Relaxed crystal structures

Ir3Si (Cmcm), relaxed in r2SCAN:
{"group": "Cmcm", "cell": {"a": 3.698, "b": 8.495, "c": 7.139}, "sites": [["Ir", "8f", 0, 0.1396, 0.0598], ["Ir", "4c", 0, 0.4438, 0.25], ["Si", "4c", 0, 0.7388, 0.25]]}
